Relaxed structures: La7YO12

Biaxial strain was applied to La7YO12 in the (001) plane. Positive strain is tensile. Indices refer to the conventional cell of the ordered crystal (Pm). The atoms and the rest of the lattice relaxed, so that the only stress is the imposed one.

La7YO12 (Pm), -1.6% biaxial strain in the (001) plane, relaxed in HSE06 (VASP):
{"group": "Pm", "cell": {"a": 6.148, "b": 3.498, "c": 14.071, "beta": 90.56}, "sites": [["La", "1a", 0.2511, 0, 0.4354], ["La", "1a", 0.2899, 0, 0.6944], ["La", "1a", 0.7495, 0, 0.0597], ["La", "1a", 0.7943, 0, 0.8078], ["La", "1b", 0.2526, 0.5, 0.9486], ["La", "1b", 0.7075, 0.5, 0.2998], ["La", "1b", 0.7432, 0.5, 0.5581], ["O", "1a", 0.1554, 0, 0.0678], ["O", "1a", 0.3838, 0, 0.2732], ["O", "1a", 0.4624, 0, 0.8912], ["O", "1a", 0.6528, 0, 0.4364], ["O", "1a", 0.8986, 0, 0.2179], ["O", "1a", 0.9464, 0, 0.6192], ["O", "1b", 0.0563, 0.5, 0.3715], ["O", "1b", 0.1071, 0.5, 0.783], ["O", "1b", 0.3441, 0.5, 0.5576], ["O", "1b", 0.5376, 0.5, 0.1203], ["O", "1b", 0.6014, 0.5, 0.72], ["O", "1b", 0.854, 0.5, 0.943], ["Y", "1b", 0.2121, 0.5, 0.1952]]}

La7YO12 (Pm), -1.6% biaxial strain in the (001) plane, relaxed in PBEsol (GPAW):
{"group": "Pm", "cell": {"a": 6.101, "b": 3.49, "c": 13.958, "beta": 90.56}, "sites": [["La", "1a", 0.2499, 0, 0.4362], ["La", "1a", 0.2953, 0, 0.6963], ["La", "1a", 0.747, 0, 0.0592], ["La", "1a", 0.7992, 0, 0.8071], ["La", "1b", 0.2533, 0.5, 0.9499], ["La", "1b", 0.702, 0.5, 0.299], ["La", "1b", 0.7454, 0.5, 0.5578], ["O", "1a", 0.1555, 0, 0.0679], ["O", "1a", 0.383, 0, 0.2735], ["O", "1a", 0.4607, 0, 0.8878], ["O", "1a", 0.6549, 0, 0.4365], ["O", "1a", 0.8982, 0, 0.2175], ["O", "1a", 0.9482, 0, 0.6212], ["O", "1b", 0.059, 0.5, 0.367], ["O", "1b", 0.1088, 0.5, 0.7839], ["O", "1b", 0.3435, 0.5, 0.5572], ["O", "1b", 0.5351, 0.5, 0.122], ["O", "1b", 0.6039, 0.5, 0.7193], ["O", "1b", 0.8519, 0.5, 0.9431], ["Y", "1b", 0.2051, 0.5, 0.1975]]}

La7YO12 (Pm), -1.6% biaxial strain in the (001) plane, relaxed in r2SCAN (VASP):
{"group": "Pm", "cell": {"a": 6.156, "b": 3.505, "c": 14.073, "beta": 90.4}, "sites": [["La", "1a", 0.2474, 0, 0.4375], ["La", "1a", 0.2955, 0, 0.6946], ["La", "1a", 0.747, 0, 0.0592], ["La", "1a", 0.7986, 0, 0.8075], ["La", "1b", 0.254, 0.5, 0.9494], ["La", "1b", 0.7018, 0.5, 0.3001], ["La", "1b", 0.7474, 0.5, 0.5563], ["O", "1a", 0.1542, 0, 0.0679], ["O", "1a", 0.3792, 0, 0.2736], ["O", "1a", 0.4645, 0, 0.8906], ["O", "1a", 0.6505, 0, 0.4358], ["O", "1a", 0.8971, 0, 0.2181], ["O", "1a", 0.9545, 0, 0.616], ["O", "1b", 0.0498, 0.5, 0.3737], ["O", "1b", 0.11, 0.5, 0.7829], ["O", "1b", 0.3474, 0.5, 0.5582], ["O", "1b", 0.5336, 0.5, 0.12], ["O", "1b", 0.6071, 0.5, 0.7196], ["O", "1b", 0.8541, 0.5, 0.9429], ["Y", "1b", 0.2063, 0.5, 0.196]]}

La7YO12 (Pm), -0.8% biaxial strain in the (001) plane, relaxed in HSE06 (VASP):
{"group": "Pm", "cell": {"a": 6.198, "b": 3.527, "c": 13.981, "beta": 90.76}, "sites": [["La", "1a", 0.2544, 0, 0.4339], ["La", "1a", 0.287, 0, 0.6958], ["La", "1a", 0.7495, 0, 0.0596], ["La", "1a", 0.7923, 0, 0.8076], ["La", "1b", 0.2518, 0.5, 0.9488], ["La", "1b", 0.7109, 0.5, 0.2993], ["La", "1b", 0.7407, 0.5, 0.5601], ["O", "1a", 0.155, 0, 0.0678], ["O", "1a", 0.3861, 0, 0.2728], ["O", "1a", 0.4584, 0, 0.8898], ["O", "1a", 0.6562, 0, 0.4373], ["O", "1a", 0.8954, 0, 0.2179], ["O", "1a", 0.9401, 0, 0.6231], ["O", "1b", 0.0658, 0.5, 0.3662], ["O", "1b", 0.1078, 0.5, 0.7831], ["O", "1b", 0.3418, 0.5, 0.5569], ["O", "1b", 0.5393, 0.5, 0.1204], ["O", "1b", 0.5999, 0.5, 0.7206], ["O", "1b", 0.853, 0.5, 0.9428], ["Y", "1b", 0.2145, 0.5, 0.1962]]}

La7YO12 (Pm), -0.8% biaxial strain in the (001) plane, relaxed in PBEsol (GPAW):
{"group": "Pm", "cell": {"a": 6.151, "b": 3.518, "c": 13.852, "beta": 90.6}, "sites": [["La", "1a", 0.2505, 0, 0.4362], ["La", "1a", 0.2951, 0, 0.697], ["La", "1a", 0.7469, 0, 0.0589], ["La", "1a", 0.7991, 0, 0.8066], ["La", "1b", 0.2534, 0.5, 0.9499], ["La", "1b", 0.7029, 0.5, 0.2989], ["La", "1b", 0.7453, 0.5, 0.5582], ["O", "1a", 0.1543, 0, 0.0678], ["O", "1a", 0.3814, 0, 0.2732], ["O", "1a", 0.4591, 0, 0.8871], ["O", "1a", 0.6546, 0, 0.4367], ["O", "1a", 0.8947, 0, 0.218], ["O", "1a", 0.9468, 0, 0.6221], ["O", "1b", 0.061, 0.5, 0.3663], ["O", "1b", 0.1108, 0.5, 0.7834], ["O", "1b", 0.3444, 0.5, 0.5573], ["O", "1b", 0.5354, 0.5, 0.1216], ["O", "1b", 0.6057, 0.5, 0.7199], ["O", "1b", 0.8524, 0.5, 0.9429], ["Y", "1b", 0.2061, 0.5, 0.198]]}

La7YO12 (Pm), -0.8% biaxial strain in the (001) plane, relaxed in r2SCAN (VASP):
{"group": "Pm", "cell": {"a": 6.206, "b": 3.534, "c": 13.974, "beta": 90.5}, "sites": [["La", "1a", 0.2491, 0, 0.4366], ["La", "1a", 0.2937, 0, 0.6956], ["La", "1a", 0.7468, 0, 0.059], ["La", "1a", 0.7975, 0, 0.8072], ["La", "1b", 0.2538, 0.5, 0.9496], ["La", "1b", 0.704, 0.5, 0.2997], ["La", "1b", 0.7462, 0.5, 0.5576], ["O", "1a", 0.1535, 0, 0.0679], ["O", "1a", 0.3797, 0, 0.2734], ["O", "1a", 0.462, 0, 0.8897], ["O", "1a", 0.6526, 0, 0.4364], ["O", "1a", 0.8938, 0, 0.2183], ["O", "1a", 0.9503, 0, 0.6185], ["O", "1b", 0.0564, 0.5, 0.3701], ["O", "1b", 0.1113, 0.5, 0.7827], ["O", "1b", 0.3461, 0.5, 0.5578], ["O", "1b", 0.5345, 0.5, 0.12], ["O", "1b", 0.6071, 0.5, 0.7201], ["O", "1b", 0.8538, 0.5, 0.9427], ["Y", "1b", 0.2076, 0.5, 0.197]]}

La7YO12 (Pm), +0.8% biaxial strain in the (001) plane, relaxed in HSE06 (VASP):
{"group": "Pm", "cell": {"a": 6.298, "b": 3.583, "c": 13.81, "beta": 90.95}, "sites": [["La", "1a", 0.2576, 0, 0.4329], ["La", "1a", 0.2842, 0, 0.6976], ["La", "1a", 0.7497, 0, 0.0593], ["La", "1a", 0.7898, 0, 0.8071], ["La", "1b", 0.2512, 0.5, 0.9485], ["La", "1b", 0.7154, 0.5, 0.2989], ["La", "1b", 0.7388, 0.5, 0.5618], ["O", "1a", 0.1539, 0, 0.0676], ["O", "1a", 0.3849, 0, 0.272], ["O", "1a", 0.4527, 0, 0.8874], ["O", "1a", 0.6572, 0, 0.4383], ["O", "1a", 0.8873, 0, 0.2186], ["O", "1a", 0.934, 0, 0.6269], ["O", "1b", 0.0738, 0.5, 0.3625], ["O", "1b", 0.1118, 0.5, 0.7827], ["O", "1b", 0.3418, 0.5, 0.5565], ["O", "1b", 0.5416, 0.5, 0.1202], ["O", "1b", 0.6023, 0.5, 0.7218], ["O", "1b", 0.8524, 0.5, 0.9426], ["Y", "1b", 0.2198, 0.5, 0.1968]]}

La7YO12 (Pm), +0.8% biaxial strain in the (001) plane, relaxed in PBEsol (GPAW):
{"group": "Pm", "cell": {"a": 6.25, "b": 3.575, "c": 13.661, "beta": 90.71}, "sites": [["La", "1a", 0.252, 0, 0.436], ["La", "1a", 0.2941, 0, 0.6985], ["La", "1a", 0.7469, 0, 0.0582], ["La", "1a", 0.7983, 0, 0.8058], ["La", "1b", 0.2534, 0.5, 0.95], ["La", "1b", 0.7053, 0.5, 0.2986], ["La", "1b", 0.7447, 0.5, 0.559], ["O", "1a", 0.1524, 0, 0.0673], ["O", "1a", 0.3779, 0, 0.2726], ["O", "1a", 0.4558, 0, 0.8857], ["O", "1a", 0.6538, 0, 0.4373], ["O", "1a", 0.8869, 0, 0.2188], ["O", "1a", 0.9434, 0, 0.6239], ["O", "1b", 0.0656, 0.5, 0.3646], ["O", "1b", 0.1152, 0.5, 0.7827], ["O", "1b", 0.3458, 0.5, 0.5572], ["O", "1b", 0.5368, 0.5, 0.1213], ["O", "1b", 0.6095, 0.5, 0.721], ["O", "1b", 0.8529, 0.5, 0.9426], ["Y", "1b", 0.2092, 0.5, 0.1989]]}

La7YO12 (Pm), +0.8% biaxial strain in the (001) plane, relaxed in r2SCAN (VASP):
{"group": "Pm", "cell": {"a": 6.306, "b": 3.591, "c": 13.784, "beta": 90.64}, "sites": [["La", "1a", 0.2509, 0, 0.4361], ["La", "1a", 0.2922, 0, 0.6973], ["La", "1a", 0.7465, 0, 0.0584], ["La", "1a", 0.7965, 0, 0.8063], ["La", "1b", 0.2538, 0.5, 0.9496], ["La", "1b", 0.7068, 0.5, 0.2994], ["La", "1b", 0.7453, 0.5, 0.5588], ["O", "1a", 0.1521, 0, 0.0677], ["O", "1a", 0.3772, 0, 0.2729], ["O", "1a", 0.458, 0, 0.8879], ["O", "1a", 0.6534, 0, 0.4372], ["O", "1a", 0.8858, 0, 0.2189], ["O", "1a", 0.9455, 0, 0.6216], ["O", "1b", 0.0629, 0.5, 0.3669], ["O", "1b", 0.1158, 0.5, 0.7823], ["O", "1b", 0.3463, 0.5, 0.5575], ["O", "1b", 0.5359, 0.5, 0.1198], ["O", "1b", 0.6104, 0.5, 0.721], ["O", "1b", 0.8536, 0.5, 0.9425], ["Y", "1b", 0.2109, 0.5, 0.198]]}

La7YO12 (Pm), +1.6% biaxial strain in the (001) plane, relaxed in HSE06 (VASP):
{"group": "Pm", "cell": {"a": 6.348, "b": 3.612, "c": 13.742, "beta": 91.04}, "sites": [["La", "1a", 0.2598, 0, 0.4323], ["La", "1a", 0.2818, 0, 0.6984], ["La", "1a", 0.7504, 0, 0.0595], ["La", "1a", 0.7872, 0, 0.8069], ["La", "1b", 0.2502, 0.5, 0.948], ["La", "1b", 0.7187, 0.5, 0.299], ["La", "1b", 0.7373, 0.5, 0.5627], ["O", "1a", 0.1539, 0, 0.0674], ["O", "1a", 0.3848, 0, 0.2715], ["O", "1a", 0.4485, 0, 0.8857], ["O", "1a", 0.6577, 0, 0.4389], ["O", "1a", 0.8834, 0, 0.2191], ["O", "1a", 0.9305, 0, 0.6287], ["O", "1b", 0.0781, 0.5, 0.3609], ["O", "1b", 0.1132, 0.5, 0.7824], ["O", "1b", 0.3418, 0.5, 0.5562], ["O", "1b", 0.5437, 0.5, 0.1204], ["O", "1b", 0.6031, 0.5, 0.7224], ["O", "1b", 0.8516, 0.5, 0.9427], ["Y", "1b", 0.2242, 0.5, 0.1969]]}

La7YO12 (Pm), +1.6% biaxial strain in the (001) plane, relaxed in PBEsol (GPAW):
{"group": "Pm", "cell": {"a": 6.3, "b": 3.603, "c": 13.578, "beta": 90.78}, "sites": [["La", "1a", 0.2531, 0, 0.4358], ["La", "1a", 0.2932, 0, 0.6991], ["La", "1a", 0.7472, 0, 0.0579], ["La", "1a", 0.7974, 0, 0.8055], ["La", "1b", 0.2531, 0.5, 0.9498], ["La", "1b", 0.7071, 0.5, 0.2985], ["La", "1b", 0.744, 0.5, 0.5594], ["O", "1a", 0.1517, 0, 0.0671], ["O", "1a", 0.3763, 0, 0.2722], ["O", "1a", 0.4536, 0, 0.8849], ["O", "1a", 0.6534, 0, 0.4376], ["O", "1a", 0.8829, 0, 0.2192], ["O", "1a", 0.941, 0, 0.6251], ["O", "1b", 0.0681, 0.5, 0.3637], ["O", "1b", 0.1173, 0.5, 0.7824], ["O", "1b", 0.3464, 0.5, 0.5571], ["O", "1b", 0.538, 0.5, 0.1213], ["O", "1b", 0.6112, 0.5, 0.7215], ["O", "1b", 0.8531, 0.5, 0.9426], ["Y", "1b", 0.2117, 0.5, 0.1991]]}

La7YO12 (Pm), +1.6% biaxial strain in the (001) plane, relaxed in r2SCAN (VASP):
{"group": "Pm", "cell": {"a": 6.356, "b": 3.619, "c": 13.703, "beta": 90.73}, "sites": [["La", "1a", 0.2523, 0, 0.4356], ["La", "1a", 0.291, 0, 0.698], ["La", "1a", 0.7466, 0, 0.0582], ["La", "1a", 0.7955, 0, 0.806], ["La", "1b", 0.2537, 0.5, 0.9495], ["La", "1b", 0.7088, 0.5, 0.2992], ["La", "1b", 0.7444, 0.5, 0.5595], ["O", "1a", 0.1517, 0, 0.0675], ["O", "1a", 0.3762, 0, 0.2726], ["O", "1a", 0.4556, 0, 0.8869], ["O", "1a", 0.6538, 0, 0.4377], ["O", "1a", 0.8815, 0, 0.2192], ["O", "1a", 0.9425, 0, 0.6235], ["O", "1b", 0.0665, 0.5, 0.3652], ["O", "1b", 0.1181, 0.5, 0.7821], ["O", "1b", 0.3461, 0.5, 0.5573], ["O", "1b", 0.537, 0.5, 0.1198], ["O", "1b", 0.6118, 0.5, 0.7215], ["O", "1b", 0.8534, 0.5, 0.9424], ["Y", "1b", 0.2135, 0.5, 0.1982]]}

La7YO12 (Pm), +1.6% biaxial strain in the (001) plane, other dimensions held, relaxed in HSE06 (VASP):
{"group": "Pm", "cell": {"a": 6.348, "b": 3.612, "c": 13.89, "beta": 90.85}, "sites": [["La", "1a", 0.2637, 0, 0.4308], ["La", "1a", 0.2756, 0, 0.6981], ["La", "1a", 0.7542, 0, 0.0612], ["La", "1a", 0.7809, 0, 0.807], ["La", "1b", 0.2466, 0.5, 0.9463], ["La", "1b", 0.7252, 0.5, 0.2994], ["La", "1b", 0.7332, 0.5, 0.5642], ["O", "1a", 0.1571, 0, 0.0669], ["O", "1a", 0.39, 0, 0.2713], ["O", "1a", 0.4424, 0, 0.8837], ["O", "1a", 0.6598, 0, 0.4392], ["O", "1a", 0.8883, 0, 0.2191], ["O", "1a", 0.9238, 0, 0.6306], ["O", "1b", 0.0839, 0.5, 0.3595], ["O", "1b", 0.108, 0.5, 0.7823], ["O", "1b", 0.3393, 0.5, 0.5556], ["O", "1b", 0.5502, 0.5, 0.1223], ["O", "1b", 0.5972, 0.5, 0.7225], ["O", "1b", 0.8494, 0.5, 0.9432], ["Y", "1b", 0.2313, 0.5, 0.1966]]}

La7YO12 (Pm), +1.6% biaxial strain in the (001) plane, other dimensions held, relaxed in PBEsol (GPAW):
{"group": "Pm", "cell": {"a": 6.3, "b": 3.603, "c": 13.753, "beta": 90.66}, "sites": [["La", "1a", 0.2583, 0, 0.4337], ["La", "1a", 0.2852, 0, 0.6988], ["La", "1a", 0.7509, 0, 0.0599], ["La", "1a", 0.7892, 0, 0.8061], ["La", "1b", 0.2492, 0.5, 0.948], ["La", "1b", 0.7154, 0.5, 0.299], ["La", "1b", 0.7392, 0.5, 0.5615], ["O", "1a", 0.1555, 0, 0.0665], ["O", "1a", 0.3836, 0, 0.2719], ["O", "1a", 0.4462, 0, 0.8826], ["O", "1a", 0.657, 0, 0.4382], ["O", "1a", 0.8884, 0, 0.219], ["O", "1a", 0.9323, 0, 0.6282], ["O", "1b", 0.0765, 0.5, 0.3611], ["O", "1b", 0.1111, 0.5, 0.7825], ["O", "1b", 0.3428, 0.5, 0.5562], ["O", "1b", 0.5453, 0.5, 0.1234], ["O", "1b", 0.6036, 0.5, 0.7216], ["O", "1b", 0.85, 0.5, 0.9432], ["Y", "1b", 0.2205, 0.5, 0.1985]]}

La7YO12 (Pm), +1.6% biaxial strain in the (001) plane, other dimensions held, relaxed in r2SCAN (VASP):
{"group": "Pm", "cell": {"a": 6.356, "b": 3.619, "c": 13.871, "beta": 90.56}, "sites": [["La", "1a", 0.2567, 0, 0.4337], ["La", "1a", 0.2837, 0, 0.6974], ["La", "1a", 0.7498, 0, 0.0599], ["La", "1a", 0.788, 0, 0.8066], ["La", "1b", 0.2503, 0.5, 0.948], ["La", "1b", 0.7162, 0.5, 0.2997], ["La", "1b", 0.7402, 0.5, 0.5613], ["O", "1a", 0.1547, 0, 0.0672], ["O", "1a", 0.3822, 0, 0.2722], ["O", "1a", 0.4503, 0, 0.8857], ["O", "1a", 0.6565, 0, 0.4381], ["O", "1a", 0.8859, 0, 0.2191], ["O", "1a", 0.9354, 0, 0.6256], ["O", "1b", 0.0732, 0.5, 0.3634], ["O", "1b", 0.113, 0.5, 0.7821], ["O", "1b", 0.3433, 0.5, 0.5566], ["O", "1b", 0.5427, 0.5, 0.1212], ["O", "1b", 0.6053, 0.5, 0.7216], ["O", "1b", 0.8513, 0.5, 0.9429], ["Y", "1b", 0.2213, 0.5, 0.1975]]}
